Relaxed surfaces of CuSiP (R3m)

Miller indices refer to the conventional cell with roughly a = 3.5 Å, c = 16.6 Å. A slab's termination, or an adsorbate's site, needn't be the most stable one. Unless it was free, the lattice is the bulk crystal's, which may come from another functional.

A (01-15) slab (7 Cu, 7 P and 7 Si atoms), relaxed in r2SCAN with the first 9 atoms held:
21
Lattice="3.4841 0 0 1.742 7.465 0 0 0 28.9737" pbc="T T F"
Si 1.742 5.065 11.53
Cu 3.484 1.371 12.245
P 3.484 5.167 12.984
Si 3.484 3.033 13.76
Cu 3.484 6.803 14.475
P 1.742 3.135 15.214
Si 1.742 1 15.99
Cu 1.742 4.77 16.705
P 3.484 1.102 17.444
Si 3.483 2.797 8.106
P 1.741 1.515 8.383
Cu 3.482 4.834 8.904
Si 3.483 6.978 9.412
Cu 1.741 3.305 9.993
P 1.741 7.227 10.822
Si 1.743 6.439 18.234
Cu 3.471 2.889 18.713
P 3.485 6.732 19.7
Cu 1.738 1.498 20.247
Si 3.488 4.532 20.249
P 1.745 3.53 21.182

A (01-15) slab (7 Cu, 7 P and 7 Si atoms), relaxed in r2SCAN with the first 9 atoms held:
21
Lattice="3.4841 0 0 1.742 7.465 0 0 0 28.9737" pbc="T T F"
Si 1.742 5.065 11.53
Cu 3.484 1.371 12.245
P 3.484 5.167 12.984
Si 3.484 3.033 13.76
Cu 3.484 6.803 14.475
P 1.742 3.135 15.214
Si 1.742 1 15.99
Cu 1.742 4.77 16.705
P 3.484 1.102 17.444
Si 3.485 2.807 8.016
P 1.743 1.552 8.409
Cu 3.487 4.867 8.771
Si 3.485 6.99 9.394
Cu 1.743 3.358 9.952
P 1.743 7.227 10.81
Si 1.743 6.437 18.235
Cu 3.478 2.892 18.705
P 3.485 6.726 19.703
Si 3.487 4.52 20.249
Cu 1.742 1.498 20.26
P 1.745 3.528 21.207

A (11-20) slab (9 Cu, 9 P and 9 Si atoms), relaxed in r2SCAN with the first 9 atoms held:
27
Lattice="5.8723 0 0 -2.0671 5.6695 0 0 0 28.0763" pbc="T T F"
P 2.764 2.078 12.296
Cu -1.029 2.836 12.296
Si 1.084 3.607 12.296
Cu 0.004 0.002 14.038
Si 2.117 0.772 14.038
P 1.73 4.913 14.038
P 2.764 2.078 15.78
Cu -1.029 2.836 15.78
Si 1.084 3.607 15.78
P 0.956 4.72 7.087
Cu 4.962 0.086 7.779
Si 1.409 0.28 8.023
P 2.703 2.051 8.648
Si 0.977 3.495 8.95
Cu 4.904 2.307 9.175
Cu -1.914 5.545 10.056
Si 2.256 0.751 10.497
P 1.84 4.864 10.56
P 1.84 4.864 17.517
Si 2.256 0.751 17.58
Cu -1.914 5.545 18.02
Cu 4.904 2.307 18.901
Si 0.977 3.495 19.126
P 2.703 2.051 19.429
Si 1.409 0.28 20.054
Cu 4.962 0.086 20.297
P 0.956 4.72 20.99

A (01-15) slab (14 Cu, 14 P and 14 Si atoms), relaxed in r2SCAN with the first 20 atoms held:
42
Lattice="6.9681 0 0 1.742 7.465 0 0 0 29.7495" pbc="T T F"
Si 1.742 5.065 11.53
Si 5.226 5.065 11.53
Cu 3.484 1.371 12.245
Cu 6.968 1.371 12.245
P 3.484 5.167 12.984
P 6.968 5.167 12.984
Si 3.484 3.033 13.76
Si 6.968 3.033 13.76
Cu 3.484 6.803 14.475
Cu 6.968 6.803 14.475
P 1.742 3.135 15.214
P 5.226 3.135 15.214
Si 1.742 1 15.99
Si 5.226 1 15.99
Cu 1.742 4.77 16.705
Cu 5.226 4.77 16.705
P 3.484 1.102 17.444
P 6.968 1.102 17.444
Si 1.742 6.432 18.22
Si 5.226 6.432 18.22
Si 6.989 2.653 8.258
P 1.931 1.63 8.443
P 5.018 1.738 8.425
Cu 7.047 4.9 8.605
Si 6.963 7.095 9.291
Cu 3.399 4.691 9.403
Si 3.469 7.004 9.368
Cu 1.581 3.207 10.128
Cu 5.353 3.304 10.062
P 1.71 7.21 10.787
P 5.24 7.203 10.783
Cu 6.596 2.703 19.04
Cu 3.745 2.66 19.069
P 3.511 6.449 19.702
P 6.967 6.61 19.709
Si 1.678 2.753 20.159
Cu 0.695 0.76 20.351
Cu 5.217 1.198 20.53
Si 7.073 4.518 20.537
Si 3.325 4.434 20.586
P 5.206 3.351 21.087
P 1.69 4.155 22.086

A (01-18) slab (9 Cu, 9 P and 9 Si atoms), relaxed in r2SCAN with the first 12 atoms held:
27
Lattice="3.4841 0 0 0 9.7559 0 0 0 29.3777" pbc="T T F"
P 0 8.309 12.07
Cu 1.742 2.293 12.189
Si 0 6.053 12.337
P 1.742 5.82 13.776
Cu 0 9.56 13.895
Si 1.742 3.565 14.044
P 0 3.332 15.483
Cu 1.742 7.072 15.601
Si 0 1.076 15.75
P 1.742 0.843 17.189
Cu 0 4.583 17.308
Si 1.742 8.344 17.456
P 0 3.309 8.432
Si 1.742 4.642 8.515
Cu 0 8.401 8.764
Si 0 1.008 8.905
Cu 1.742 6.72 9.305
Cu 0 4.942 10.296
P 1.742 1.082 10.371
Si 1.742 8.587 10.631
Cu 1.742 2.131 18.948
P 0 8.172 18.905
Si 0 5.881 19.237
Cu 0 0.398 19.964
Si 1.742 3.572 20.691
P 1.742 5.776 20.754
P 0 2.294 21.1

A (11-26) slab (10 Cu, 10 P and 10 Si atoms), relaxed in r2SCAN with the first 12 atoms held:
30
Lattice="6.0346 0 0 2.0115 6.525 0 0 0 27.9596" pbc="T T F"
Si 5.029 5.64 11.489
Cu 2.012 2.808 11.761
P 5.029 0.007 12.052
Si 2.012 4.71 12.962
Cu 5.029 1.878 13.234
P 4.023 5.602 13.525
Si 5.029 3.779 14.435
Cu 2.012 0.948 14.707
P 7.04 4.672 14.998
Si 2.012 2.849 15.907
Cu 5.029 0.018 16.18
P 4.023 3.741 16.471
P 2.185 2.874 7.459
Si 6.131 3.262 7.962
Cu 5.063 5.253 8.074
Si 2.918 0.986 8.501
Cu 2.272 4.514 8.966
P 5.007 1.725 9.113
Si 2.079 6.495 10.043
Cu 4.93 3.699 10.269
P 2.021 0.959 10.599
Cu 4.386 5.802 17.295
Si 5.077 1.924 17.39
P 1.022 2.855 17.942
Cu 6.32 4.836 18.635
Si 2.202 1.068 18.692
Si 5.148 0.128 19.549
P 4.084 2.128 19.486
Cu 3.833 4.41 19.571
P 3.156 6.429 20.324
